Relaxed structures from a DFT study of these cases:
- the reaction Zr* + F* + CH3OH(g) → Zr(OCH3)* + HF(g) at a top Zr atom (originally bonded to already come out onto the surface, 6.4 Å from its site, and has 6 F) on fluorinated monoclinic ZrO2(-111), with 18.0 F per nm²
- the reaction Zr(OCH3)* + 3 F* → Zr vacancy + ZrF3(OCH3)(g) at a top Zr atom (originally bonded to already come out onto the surface, 6.4 Å from its site, and has 6 F) on fluorinated monoclinic ZrO2(-111), with 18.0 F per nm²
- the reaction Zr* + 4 F* → Zr vacancy + ZrF4(g) at a top Zr atom (originally bonded to already come out onto the surface, 6.4 Å from its site, and has 6 F) on fluorinated monoclinic ZrO2(-111), with 18.0 F per nm²
- the reaction Zr* + 4 F* + CH3OH(g) → Zr vacancy + ZrF3(OCH3)(g) + HF(g) at a top Zr atom (originally bonded to already come out onto the surface, 6.4 Å from its site, and has 6 F) on fluorinated monoclinic ZrO2(-111), with 18.0 F per nm²
- the reaction Zr* + F* + Si(CH3)3(OCH3)(g) → Zr(OCH3)* + SiF(CH3)3(g) at a top Zr atom (originally bonded to already come out onto the surface, 6.4 Å from its site, and has 6 F) on fluorinated monoclinic ZrO2(-111), with 18.0 F per nm²
- the reaction Zr* + 4 F* + Si(CH3)3(OCH3)(g) → Zr vacancy + ZrF3(OCH3)(g) + SiF(CH3)3(g) at a top Zr atom (originally bonded to already come out onto the surface, 6.4 Å from its site, and has 6 F) on fluorinated monoclinic ZrO2(-111), with 18.0 F per nm²
- a top Zr atom (originally bonded to already come out onto the surface, 6.4 Å from its site, and has 6 F) carrying 1 OCH3 (the surface has 1 F fewer) on fluorinated monoclinic ZrO2(-111), with 18.0 F per nm²

They can include metastable forms and reference structures, such as a clean host or a free molecule. Learned potentials proposed many of the starting structures, and made any amorphous part.

A slab (CF47H3O49Zr36), relaxed in r2SCAN+rVV10 with the first 48 atoms held:
136
Lattice="11.9703 0 0 -4.9808 11.1149 0 0 0 30" pbc="T T F"
F 9.416 1.998 6.005
F 3.769 5.708 6.004
F -1.879 9.416 6
F 6.556 1.361 6.582
F 0.907 5.067 6.582
F 7.224 8.771 6.582
F 2.499 2.951 6.812
F 8.819 6.657 6.812
F 3.168 10.36 6.813
F -0.054 2.424 6.918
F 6.268 6.127 6.92
F 0.618 9.832 6.919
F 1.662 0.015 7.116
F 7.983 3.722 7.116
F 2.332 7.427 7.116
F 10.669 0.321 7.457
F 5.018 4.027 7.457
F -0.633 7.733 7.457
Zr 9.733 2.516 7.792
Zr 4.082 6.221 7.793
Zr -1.568 9.925 7.79
O 4.276 0.652 7.855
O -1.375 4.358 7.854
O 4.945 8.062 7.856
Zr 6.382 0.217 8.083
Zr 0.73 3.923 8.081
Zr 7.05 7.628 8.082
Zr 3.832 2.529 8.253
Zr -1.818 6.235 8.253
Zr 4.502 9.94 8.254
F 8.421 0.907 8.529
F 2.77 4.612 8.528
F -2.88 8.319 8.529
Zr 0.496 0.382 8.725
Zr 6.815 4.087 8.724
Zr 1.165 7.793 8.724
F 1.828 2.098 8.913
F 8.149 5.802 8.914
F 2.499 9.507 8.915
O 5.924 2.207 8.965
O 0.273 5.912 8.964
O 6.593 9.617 8.966
O -0.662 2.122 9.224
O 5.658 5.827 9.225
O 0.008 9.533 9.225
O 8.57 3.279 9.473
O 2.92 6.984 9.473
O -2.73 10.69 9.473
O 3.85 2.974 10.196
O -1.802 6.667 10.2
O 4.521 10.368 10.198
O 6.655 0.246 10.514
O 1.008 3.951 10.518
O 7.332 7.636 10.524
O 0.223 0.285 10.84
O 6.546 3.998 10.841
O 0.895 7.703 10.839
Zr 5.541 2.027 11.134
Zr -0.086 5.728 11.121
Zr 6.235 9.424 11.126
O 4.244 0.459 11.29
Zr -0.285 2.363 11.336
O -1.398 4.169 11.311
O 4.932 7.866 11.315
Zr 0.384 9.777 11.342
Zr 6.044 6.058 11.36
Zr 8.609 3.55 11.528
Zr 2.961 7.255 11.544
Zr -2.694 10.946 11.545
O 9.715 1.735 11.56
O 4.075 5.446 11.576
O -1.576 9.14 11.587
Zr 8.42 0.171 11.735
Zr 2.778 3.883 11.756
Zr -2.887 7.571 11.765
O 1.774 1.909 12.026
O 2.443 9.329 12.035
O 8.109 5.593 12.078
O 7.314 1.965 12.37
O 1.676 5.677 12.376
O -3.979 9.358 12.373
O 4.466 2.92 12.685
O -1.168 6.638 12.672
O 5.154 10.343 12.674
O -0.27 2.611 13.399
O 6.084 6.299 13.436
O 0.443 10.108 13.412
O 2.668 0.09 13.65
O 3.358 7.54 13.637
O 8.971 3.721 13.656
O 8.081 0 13.907
O 2.374 3.699 13.907
O -3.244 7.383 13.926
F 0.845 7.559 13.934
F 0.189 0.092 13.964
Zr 1.497 1.817 14.132
F 6.449 3.787 14.061
Zr 7.833 5.472 14.227
Zr 2.19 9.248 14.159
F -0.098 4.986 14.342
F 6.233 8.691 14.352
F 5.57 1.381 14.482
Zr -1.151 7.107 14.599
Zr 5.184 10.781 14.616
Zr 7.682 2.019 14.674
Zr 4.422 3.398 14.668
Zr 1.925 5.713 14.784
Zr -3.69 9.381 14.798
O 9.741 1.545 15.046
O 4 5.31 14.98
O -1.582 8.985 14.996
Zr -1.405 3.405 15.121
Zr 4.903 7.115 15.088
Zr -0.738 10.841 15.105
F 3.251 1.857 15.424
F -2.288 5.613 15.428
F 3.985 9.314 15.439
F 0.352 2.208 15.759
F 6.658 5.941 15.802
F 1.033 9.654 15.767
O 8.335 3.631 15.913
F 2.68 7.259 15.918
F 0.191 6.666 16.038
F -2.921 10.872 15.969
F 6.511 10.345 16.065
F 7.394 1.06 16.297
F 5.44 3.18 16.297
F 1.778 4.562 16.289
F 8.121 8.239 16.308
F 4.515 0.176 16.917
F -1.08 3.895 16.923
F 5.157 7.586 16.902
C 8.129 3.755 17.344
H 7.069 3.88 17.536
H 8.692 4.617 17.693
H 8.493 2.855 17.838

A slab (CF47H3O49Zr36), relaxed in r2SCAN+rVV10 with the first 48 atoms held:
136
Lattice="11.9703 0 0 -4.9808 11.1149 0 0 0 30" pbc="T T F"
F 9.416 1.998 6.005
F 3.769 5.708 6.004
F -1.879 9.416 6
F 6.556 1.361 6.582
F 0.907 5.067 6.582
F 7.224 8.771 6.582
F 2.499 2.951 6.812
F 8.819 6.657 6.812
F 3.168 10.36 6.813
F -0.054 2.424 6.918
F 6.268 6.127 6.92
F 0.618 9.832 6.919
F 1.662 0.015 7.116
F 7.983 3.722 7.116
F 2.332 7.427 7.116
F 10.669 0.321 7.457
F 5.018 4.027 7.457
F -0.633 7.733 7.457
Zr 9.733 2.516 7.792
Zr 4.082 6.221 7.793
Zr -1.568 9.925 7.79
O 4.276 0.652 7.855
O -1.375 4.358 7.854
O 4.945 8.062 7.856
Zr 6.382 0.217 8.083
Zr 0.73 3.923 8.081
Zr 7.05 7.628 8.082
Zr 3.832 2.529 8.253
Zr -1.818 6.235 8.253
Zr 4.502 9.94 8.254
F 8.421 0.907 8.529
F 2.77 4.612 8.528
F -2.88 8.319 8.529
Zr 0.496 0.382 8.725
Zr 6.815 4.087 8.724
Zr 1.165 7.793 8.724
F 1.828 2.098 8.913
F 8.149 5.802 8.914
F 2.499 9.507 8.915
O 5.924 2.207 8.965
O 0.273 5.912 8.964
O 6.593 9.617 8.966
O -0.662 2.122 9.224
O 5.658 5.827 9.225
O 0.008 9.533 9.225
O 8.57 3.279 9.473
O 2.92 6.984 9.473
O -2.73 10.69 9.473
O 3.851 2.973 10.195
O -1.803 6.667 10.201
O 4.521 10.369 10.199
O 6.655 0.243 10.512
O 1.005 3.949 10.513
O 7.33 7.639 10.525
O 0.223 0.285 10.84
O 6.546 3.998 10.84
O 0.895 7.703 10.838
Zr 5.548 2.022 11.127
Zr -0.089 5.727 11.121
Zr 6.231 9.426 11.128
O 4.247 0.459 11.294
Zr -0.285 2.362 11.336
O -1.398 4.169 11.314
O 4.93 7.867 11.317
Zr 0.383 9.774 11.339
Zr 6.044 6.06 11.361
Zr 8.607 3.548 11.533
Zr 2.961 7.252 11.544
Zr -2.694 10.947 11.543
O 9.717 1.736 11.56
O 4.076 5.443 11.579
O -1.579 9.141 11.58
Zr 8.421 0.176 11.741
Zr 2.771 3.884 11.748
Zr -2.887 7.574 11.765
O 1.774 1.91 12.028
O 2.447 9.326 12.034
O 8.109 5.596 12.075
O 7.316 1.964 12.364
O 1.674 5.673 12.368
O -3.979 9.361 12.375
O 4.461 2.918 12.676
O -1.165 6.643 12.674
O 5.151 10.346 12.678
O -0.266 2.61 13.402
O 6.087 6.314 13.435
O 0.431 10.075 13.408
O 2.672 0.093 13.649
O 3.352 7.525 13.645
O 8.975 3.73 13.658
O 8.071 0.003 13.907
O 2.382 3.7 13.903
O -3.242 7.386 13.926
F 0.856 7.543 13.945
F 0.187 0.095 13.968
F 6.46 3.803 13.988
Zr 1.502 1.818 14.137
Zr 7.838 5.478 14.222
Zr 2.191 9.248 14.151
F -0.09 4.987 14.345
F 5.57 1.339 14.42
F 6.23 8.696 14.358
Zr 4.447 3.389 14.634
Zr -1.143 7.107 14.603
Zr 5.175 10.789 14.622
Zr 7.648 2.028 14.714
Zr 1.936 5.703 14.791
Zr -3.696 9.382 14.8
O 9.724 1.551 15.048
O 4.022 5.287 14.996
O -1.589 8.981 15.008
Zr -1.406 3.401 15.113
Zr 4.905 7.11 15.091
Zr -0.738 10.831 15.099
F 3.275 1.869 15.423
F -2.285 5.615 15.429
F 3.98 9.309 15.434
F 0.353 2.202 15.759
F 6.655 5.925 15.799
F 1.034 9.644 15.762
O 8.334 3.637 15.92
F 2.709 7.224 15.941
F 0.196 6.666 16.045
F -2.924 10.884 15.962
F 6.502 10.355 16.07
F 5.616 3.078 16.173
F 7.415 1.006 16.305
F 1.78 4.552 16.293
F 8.111 8.244 16.31
F 4.525 0.181 16.907
F -1.078 3.892 16.916
F 5.185 7.602 16.896
C 8.13 3.779 17.349
H 7.081 3.982 17.537
H 8.751 4.601 17.7
H 8.426 2.857 17.847

A slab (CF47H3O49Zr36), relaxed in r2SCAN+rVV10 with the first 48 atoms held:
136
Lattice="11.9703 0 0 -4.9808 11.1149 0 0 0 30" pbc="T T F"
F 9.416 1.998 6.005
F 3.769 5.708 6.004
F -1.879 9.416 6
F 6.556 1.361 6.582
F 0.907 5.067 6.582
F 7.224 8.771 6.582
F 2.499 2.951 6.812
F 8.819 6.657 6.812
F 3.168 10.36 6.813
F -0.054 2.424 6.918
F 6.268 6.127 6.92
F 0.618 9.832 6.919
F 1.662 0.015 7.116
F 7.983 3.722 7.116
F 2.332 7.427 7.116
F 10.669 0.321 7.457
F 5.018 4.027 7.457
F -0.633 7.733 7.457
Zr 9.733 2.516 7.792
Zr 4.082 6.221 7.793
Zr -1.568 9.925 7.79
O 4.276 0.652 7.855
O -1.375 4.358 7.854
O 4.945 8.062 7.856
Zr 6.382 0.217 8.083
Zr 0.73 3.923 8.081
Zr 7.05 7.628 8.082
Zr 3.832 2.529 8.253
Zr -1.818 6.235 8.253
Zr 4.502 9.94 8.254
F 8.421 0.907 8.529
F 2.77 4.612 8.528
F -2.88 8.319 8.529
Zr 0.496 0.382 8.725
Zr 6.815 4.087 8.724
Zr 1.165 7.793 8.724
F 1.828 2.098 8.913
F 8.149 5.802 8.914
F 2.499 9.507 8.915
O 5.924 2.207 8.965
O 0.273 5.912 8.964
O 6.593 9.617 8.966
O -0.662 2.122 9.224
O 5.658 5.827 9.225
O 0.008 9.533 9.225
O 8.57 3.279 9.473
O 2.92 6.984 9.473
O -2.73 10.69 9.473
O 3.852 2.966 10.196
O -1.799 6.665 10.197
O 4.518 10.376 10.203
O 6.658 0.245 10.522
O 1.007 3.94 10.51
O 7.325 7.655 10.52
O 0.224 0.287 10.842
O 6.543 3.995 10.841
O 0.893 7.699 10.838
Zr 5.561 2.022 11.124
Zr -0.085 5.72 11.118
Zr 6.21 9.439 11.142
O 4.249 0.462 11.305
Zr -0.285 2.357 11.342
O -1.389 4.162 11.315
Zr 6.037 6.07 11.349
O 4.916 7.871 11.303
Zr 0.384 9.773 11.337
Zr 8.607 3.548 11.547
Zr 2.958 7.244 11.543
Zr -2.691 10.96 11.537
O 9.718 1.739 11.561
O 4.077 5.438 11.586
O -1.586 9.144 11.569
Zr -2.882 7.573 11.736
Zr 8.43 0.178 11.764
Zr 2.765 3.87 11.751
O 1.773 1.906 12.04
O 8.095 5.614 12.041
O 2.449 9.317 12.034
O 7.317 1.967 12.382
O 1.67 5.658 12.364
O -3.985 9.367 12.384
O 4.463 2.922 12.673
O -1.162 6.629 12.668
O 5.154 10.353 12.7
O -0.273 2.566 13.431
O 6.102 6.398 13.417
O 0.413 10.039 13.4
O 8.996 3.802 13.636
O 2.647 0.049 13.661
O 3.329 7.486 13.654
O 2.392 3.693 13.913
F 6.461 3.845 13.936
O -3.222 7.387 13.898
O 3.052 11.113 13.913
F 0.855 7.515 13.953
F 0.164 0.048 14.117
Zr 2.177 9.231 14.138
Zr 1.474 1.806 14.189
Zr 7.834 5.509 14.175
F 5.53 1.288 14.348
F -0.08 4.977 14.358
F 6.23 8.784 14.481
Zr 4.461 3.378 14.61
Zr -1.134 7.06 14.606
Zr -3.625 9.373 14.674
Zr 5.107 10.824 14.692
Zr 7.563 2.019 14.774
Zr 1.973 5.698 14.772
O 9.625 1.61 15.036
O 4.071 5.273 14.975
O -1.558 8.945 14.998
Zr -1.406 3.401 15.128
Zr 4.919 7.126 15.111
Zr -0.736 10.804 15.104
F 3.295 1.862 15.429
F -2.33 5.597 15.43
F 3.933 9.275 15.423
O 0.356 2.285 15.835
F 6.666 5.929 15.772
F 1.018 9.619 15.757
F 8.257 3.606 15.892
F 2.74 7.179 15.965
F -2.931 10.85 15.954
F 5.786 2.963 16.054
F 0.199 6.644 16.055
F 7.386 0.877 16.284
F 1.85 4.586 16.315
F 8.053 8.358 16.256
F 6.133 10.588 16.317
F 4.519 0.175 16.91
F 5.185 7.582 16.921
F -1.286 3.892 16.96
C 0.666 2.064 17.241
H 1.632 1.573 17.32
H -0.103 1.418 17.659
H 0.681 3.024 17.743

A slab (CF47H3O49Zr36), relaxed in r2SCAN+rVV10 with the first 48 atoms held:
136
Lattice="11.9703 0 0 -4.9808 11.1149 0 0 0 30" pbc="T T F"
F 9.416 1.998 6.005
F 3.769 5.708 6.004
F -1.879 9.416 6
F 6.556 1.361 6.582
F 0.907 5.067 6.582
F 7.224 8.771 6.582
F 2.499 2.951 6.812
F 8.819 6.657 6.812
F 3.168 10.36 6.813
F -0.054 2.424 6.918
F 6.268 6.127 6.92
F 0.618 9.832 6.919
F 1.662 0.015 7.116
F 7.983 3.722 7.116
F 2.332 7.427 7.116
F 10.669 0.321 7.457
F 5.018 4.027 7.457
F -0.633 7.733 7.457
Zr 9.733 2.516 7.792
Zr 4.082 6.221 7.793
Zr -1.568 9.925 7.79
O 4.276 0.652 7.855
O -1.375 4.358 7.854
O 4.945 8.062 7.856
Zr 6.382 0.217 8.083
Zr 0.73 3.923 8.081
Zr 7.05 7.628 8.082
Zr 3.832 2.529 8.253
Zr -1.818 6.235 8.253
Zr 4.502 9.94 8.254
F 8.421 0.907 8.529
F 2.77 4.612 8.528
F -2.88 8.319 8.529
Zr 0.496 0.382 8.725
Zr 6.815 4.087 8.724
Zr 1.165 7.793 8.724
F 1.828 2.098 8.913
F 8.149 5.802 8.914
F 2.499 9.507 8.915
O 5.924 2.207 8.965
O 0.273 5.912 8.964
O 6.593 9.617 8.966
O -0.662 2.122 9.224
O 5.658 5.827 9.225
O 0.008 9.533 9.225
O 8.57 3.279 9.473
O 2.92 6.984 9.473
O -2.73 10.69 9.473
O 3.851 2.966 10.197
O -1.799 6.665 10.197
O 4.519 10.377 10.201
O 6.657 0.244 10.52
O 1.007 3.941 10.511
O 7.325 7.655 10.517
O 0.223 0.287 10.842
O 6.543 3.994 10.841
O 0.893 7.699 10.839
Zr 5.56 2.022 11.124
Zr -0.086 5.719 11.12
Zr 6.211 9.438 11.139
O 4.249 0.463 11.307
Zr -0.284 2.358 11.343
O -1.39 4.162 11.315
Zr 6.036 6.07 11.346
O 4.916 7.871 11.302
Zr 0.385 9.773 11.336
Zr 8.608 3.546 11.547
Zr 2.958 7.243 11.543
Zr -2.692 10.961 11.538
O 9.719 1.739 11.563
O 4.076 5.438 11.583
O -1.585 9.145 11.569
Zr -2.88 7.576 11.735
Zr 8.429 0.177 11.763
Zr 2.765 3.871 11.753
O 1.773 1.907 12.04
O 8.096 5.615 12.038
O 2.448 9.317 12.033
O 7.317 1.965 12.38
O 1.67 5.657 12.366
O -3.985 9.368 12.381
O 4.466 2.925 12.675
O -1.164 6.631 12.669
O 5.152 10.351 12.697
O -0.271 2.572 13.432
O 6.097 6.392 13.413
O 0.413 10.036 13.401
O 8.991 3.8 13.639
O 2.65 0.051 13.661
O 3.33 7.488 13.654
O 2.393 3.692 13.915
F 6.467 3.84 13.944
O -3.225 7.39 13.895
O 3.053 11.112 13.91
F 0.854 7.513 13.956
F 0.165 0.051 14.094
Zr 2.177 9.231 14.138
Zr 1.473 1.807 14.191
Zr 7.833 5.514 14.166
F 5.533 1.288 14.35
F -0.084 4.978 14.362
F 6.229 8.774 14.466
Zr 4.465 3.375 14.613
Zr -1.136 7.061 14.609
Zr -3.633 9.375 14.681
Zr 5.113 10.816 14.684
Zr 7.569 2.014 14.774
Zr 1.97 5.695 14.775
O 9.634 1.6 15.031
O 4.07 5.27 14.98
O -1.564 8.946 15
Zr -1.409 3.398 15.134
Zr 4.918 7.121 15.109
Zr -0.737 10.802 15.101
F 3.297 1.862 15.431
F -2.339 5.599 15.428
F 3.935 9.275 15.424
O 0.353 2.276 15.837
F 6.668 5.923 15.767
F 1.018 9.616 15.757
F 8.285 3.577 15.91
F 2.741 7.176 15.967
F -2.939 10.854 15.952
F 5.79 2.964 16.058
F 0.196 6.647 16.058
F 7.388 0.87 16.282
F 1.843 4.582 16.317
F 8.052 8.348 16.256
F 6.172 10.566 16.291
F 4.513 0.168 16.909
F 5.196 7.587 16.915
F -1.263 3.916 16.956
C 0.666 2.054 17.241
H 1.647 1.593 17.318
H -0.083 1.381 17.652
H 0.652 3.011 17.751

A slab (CF47H3O49Zr36), relaxed in r2SCAN+rVV10 with the first 48 atoms held:
136
Lattice="11.9703 0 0 -4.9808 11.1149 0 0 0 30" pbc="T T F"
F 9.416 1.998 6.005
F 3.769 5.708 6.004
F -1.879 9.416 6
F 6.556 1.361 6.582
F 0.907 5.067 6.582
F 7.224 8.771 6.582
F 2.499 2.951 6.812
F 8.819 6.657 6.812
F 3.168 10.36 6.813
F -0.054 2.424 6.918
F 6.268 6.127 6.92
F 0.618 9.832 6.919
F 1.662 0.015 7.116
F 7.983 3.722 7.116
F 2.332 7.427 7.116
F 10.669 0.321 7.457
F 5.018 4.027 7.457
F -0.633 7.733 7.457
Zr 9.733 2.516 7.792
Zr 4.082 6.221 7.793
Zr -1.568 9.925 7.79
O 4.276 0.652 7.855
O -1.375 4.358 7.854
O 4.945 8.062 7.856
Zr 6.382 0.217 8.083
Zr 0.73 3.923 8.081
Zr 7.05 7.628 8.082
Zr 3.832 2.529 8.253
Zr -1.818 6.235 8.253
Zr 4.502 9.94 8.254
F 8.421 0.907 8.529
F 2.77 4.612 8.528
F -2.88 8.319 8.529
Zr 0.496 0.382 8.725
Zr 6.815 4.087 8.724
Zr 1.165 7.793 8.724
F 1.828 2.098 8.913
F 8.149 5.802 8.914
F 2.499 9.507 8.915
O 5.924 2.207 8.965
O 0.273 5.912 8.964
O 6.593 9.617 8.966
O -0.662 2.122 9.224
O 5.658 5.827 9.225
O 0.008 9.533 9.225
O 8.57 3.279 9.473
O 2.92 6.984 9.473
O -2.73 10.69 9.473
O 3.836 2.947 10.202
O -1.812 6.652 10.205
O 4.531 10.416 10.188
O 6.661 0.234 10.532
O 1.011 3.934 10.523
O 7.327 7.637 10.546
O 0.23 0.309 10.821
O 6.546 4.006 10.815
O 0.898 7.701 10.842
Zr 5.569 2.018 11.125
Zr 6.202 9.44 11.15
Zr -0.105 5.745 11.151
O 4.254 0.461 11.305
Zr -0.275 2.355 11.279
O -1.386 4.152 11.311
O 4.904 7.864 11.258
Zr 0.386 9.772 11.346
Zr 6.033 6.073 11.354
Zr 8.599 3.554 11.492
Zr 2.961 7.247 11.535
Zr -2.693 10.969 11.539
O 9.778 1.766 11.64
O 4.067 5.432 11.604
O -1.592 9.151 11.555
Zr 8.448 0.175 11.777
Zr 2.77 3.851 11.788
Zr -2.869 7.577 11.779
O 2.469 9.32 12.037
O 1.7 1.914 12.145
O 8.087 5.585 12.08
O 7.385 2 12.308
O -3.981 9.398 12.347
O 1.65 5.659 12.388
O 4.492 2.911 12.654
O -1.143 6.647 12.699
O 5.125 10.301 12.67
O 6.062 6.472 13.42
O 0.423 9.965 13.406
F -0.228 2.783 13.489
O 2.738 0.042 13.631
F 9.239 3.959 13.619
O 3.301 7.452 13.643
O 8.054 0.036 13.921
O 2.457 3.716 13.935
O -3.246 7.459 13.918
O 6.624 3.819 14.041
O 0.169 0.188 14.133
Zr 2.204 9.229 14.142
Zr 7.683 5.536 14.194
F 0.837 7.472 14.216
F 5.621 1.234 14.302
Zr 1.543 1.684 14.304
F 6.236 8.837 14.533
Zr 4.66 3.452 14.579
F -0.119 5.058 14.565
Zr -3.648 9.524 14.616
Zr 2.086 5.683 14.67
Zr -1.229 7.134 14.71
Zr 5.215 10.94 14.678
O 9.694 1.771 14.886
Zr 7.56 1.988 14.863
O 4.145 5.316 15.041
O -1.598 9.05 15.049
Zr -0.682 10.83 15.13
Zr 4.891 7.235 15.205
F 3.444 1.887 15.347
Zr -1.382 3.517 15.435
F -2.431 5.59 15.442
F 3.983 9.298 15.354
F 6.694 6.163 15.835
F 1.099 9.745 15.771
F 2.017 0.018 15.883
O 0.394 2.461 15.905
F 8.404 3.578 15.92
F 2.74 7.234 15.942
F 5.82 2.817 16.126
F 1.736 4.825 16.335
F 8.023 8.668 16.292
F 7.539 0.876 16.398
F -0.344 6.871 16.398
F 5.896 10.749 16.465
F 4.471 0.149 16.962
F 5.09 7.629 17.032
H 1.864 1.928 17.293
C 0.816 2.216 17.288
F -1.379 3.851 17.277
H 0.211 1.404 17.688
H 0.683 3.132 17.852

A slab (CF47H3O49Zr36), relaxed in r2SCAN+rVV10 with the first 48 atoms held:
136
Lattice="11.9703 0 0 -4.9808 11.1149 0 0 0 30" pbc="T T F"
F 9.416 1.998 6.005
F 3.769 5.708 6.004
F -1.879 9.416 6
F 6.556 1.361 6.582
F 0.907 5.067 6.582
F 7.224 8.771 6.582
F 2.499 2.951 6.812
F 8.819 6.657 6.812
F 3.168 10.36 6.813
F -0.054 2.424 6.918
F 6.268 6.127 6.92
F 0.618 9.832 6.919
F 1.662 0.015 7.116
F 7.983 3.722 7.116
F 2.332 7.427 7.116
F 10.669 0.321 7.457
F 5.018 4.027 7.457
F -0.633 7.733 7.457
Zr 9.733 2.516 7.792
Zr 4.082 6.221 7.793
Zr -1.568 9.925 7.79
O 4.276 0.652 7.855
O -1.375 4.358 7.854
O 4.945 8.062 7.856
Zr 6.382 0.217 8.083
Zr 0.73 3.923 8.081
Zr 7.05 7.628 8.082
Zr 3.832 2.529 8.253
Zr -1.818 6.235 8.253
Zr 4.502 9.94 8.254
F 8.421 0.907 8.529
F 2.77 4.612 8.528
F -2.88 8.319 8.529
Zr 0.496 0.382 8.725
Zr 6.815 4.087 8.724
Zr 1.165 7.793 8.724
F 1.828 2.098 8.913
F 8.149 5.802 8.914
F 2.499 9.507 8.915
O 5.924 2.207 8.965
O 0.273 5.912 8.964
O 6.593 9.617 8.966
O -0.662 2.122 9.224
O 5.658 5.827 9.225
O 0.008 9.533 9.225
O 8.57 3.279 9.473
O 2.92 6.984 9.473
O -2.73 10.69 9.473
O 3.836 2.947 10.202
O -1.812 6.653 10.204
O 4.531 10.416 10.189
O 6.661 0.234 10.533
O 1.011 3.934 10.522
O 7.327 7.637 10.546
O 0.23 0.309 10.82
O 6.547 4.006 10.815
O 0.898 7.701 10.842
Zr 5.569 2.018 11.126
Zr -0.106 5.745 11.15
Zr 6.202 9.44 11.15
O 4.255 0.461 11.305
Zr -0.276 2.355 11.279
O -1.386 4.152 11.309
O 4.905 7.864 11.258
Zr 0.387 9.772 11.347
Zr 6.033 6.073 11.355
Zr 8.6 3.554 11.491
Zr 2.961 7.248 11.535
Zr -2.692 10.969 11.538
O 9.778 1.766 11.639
O 4.068 5.432 11.605
O -1.591 9.151 11.557
Zr 8.448 0.174 11.779
Zr 2.769 3.852 11.786
Zr -2.869 7.577 11.779
O 2.468 9.319 12.039
O 1.7 1.915 12.145
O 8.088 5.585 12.079
O 7.386 1.999 12.31
O -3.981 9.398 12.347
O 1.65 5.659 12.386
O 4.491 2.911 12.653
O -1.145 6.645 12.698
O 5.125 10.301 12.671
O 6.064 6.472 13.42
O 0.425 9.967 13.408
F -0.228 2.785 13.488
O 2.739 0.043 13.63
F 9.243 3.963 13.616
O 3.305 7.452 13.64
O 8.054 0.034 13.924
O 2.457 3.718 13.934
O -3.246 7.46 13.919
O 6.622 3.821 14.036
O 0.169 0.19 14.133
Zr 2.205 9.226 14.148
Zr 7.687 5.534 14.194
F 0.835 7.473 14.204
F 5.621 1.237 14.301
Zr 1.544 1.685 14.303
F 6.238 8.839 14.532
Zr 4.659 3.456 14.578
F -0.116 5.06 14.565
Zr -3.646 9.526 14.615
Zr 2.084 5.684 14.669
Zr -1.228 7.136 14.707
Zr 5.216 10.941 14.678
O 9.691 1.773 14.886
Zr 7.557 1.989 14.86
O 4.143 5.321 15.041
O -1.598 9.052 15.049
Zr -0.681 10.832 15.129
Zr 4.894 7.235 15.197
F 3.446 1.889 15.344
Zr -1.382 3.517 15.434
F -2.427 5.591 15.442
F 3.988 9.297 15.354
F 6.7 6.168 15.833
F 1.096 9.742 15.773
F 2.017 0.024 15.882
O 0.393 2.462 15.905
F 8.399 3.586 15.912
F 2.722 7.248 15.931
F 5.819 2.824 16.124
F 1.74 4.824 16.335
F 8.019 8.678 16.294
F 7.534 0.88 16.397
F -0.339 6.876 16.394
F 5.894 10.752 16.466
F 4.475 0.155 16.959
F 5.076 7.607 17.031
H 1.89 1.987 17.285
C 0.825 2.213 17.283
F -1.385 3.849 17.276
H 0.267 1.36 17.663
H 0.639 3.107 17.866
